Relaxed point defects in BiSc5Te4 (Immm)

Each is one defect in a periodic cell, named by the atoms that it adds and removes. Nearby atoms may have rearranged, and its site needn't be the most stable one. Unless it was free, the lattice is the bulk crystal's, which may come from another functional.

One interstitial H atom (Bi4HSc20Te16, net moment 2.4 μB), relaxed in r2SCAN+rVV10 with the lattice free:
41
Lattice="8.3 5.9225 0.0049 8.3074 -5.9358 0.0291 2.0525 8.9153 -10.4189" pbc="T T T"
Sc 10.408 5.955 -10.345
Bi 14.617 8.865 -10.326
Te 8.248 11.583 -8.557
Sc 4.12 8.858 -8.456
Te 8.242 5.715 -8.375
Sc 12.368 8.841 -8.437
Te 4.117 5.936 -8.268
Te 12.5 5.931 -8.256
Sc 8.313 8.616 -8.225
Sc 8.335 2.609 -8.058
Sc 10.026 0.358 -6.291
H 8.297 1.475 -6.262
Te 6.04 3.245 -6.282
Te 14.471 3.195 -6.284
Sc 10.214 6.206 -6.284
Te 10.556 3.231 -6.203
Sc 6.37 6.241 -6.182
Sc 14.866 6.285 -6.21
Te 10.397 9.099 -6.237
Sc 8.26 2.556 -4.489
Te 4.074 5.905 -4.278
Te 12.461 5.908 -4.27
Sc 8.212 8.554 -4.348
Sc 4.119 2.897 -4.107
Sc 12.579 2.866 -4.084
Te 8.34 5.668 -4.13
Te 8.356 -0.313 -3.987
Sc 14.483 0.043 -2.153
Te 1.982 2.937 -2.154
Te 10.344 2.935 -2.194
Te 6.288 2.968 -2.164
Sc 6.154 0.017 -2.124
Sc 10.412 5.924 -2.052
Sc 10.492 -0.009 -1.967
Te 14.594 2.963 -2.041
Sc 4.079 2.936 -0.138
Sc 12.391 2.925 -0.051
Bi 4.195 -0.046 0.007
Bi 8.246 -0.006 -0.032
Bi 16.528 -0.013 0.026
Sc 8.384 2.981 -0.031
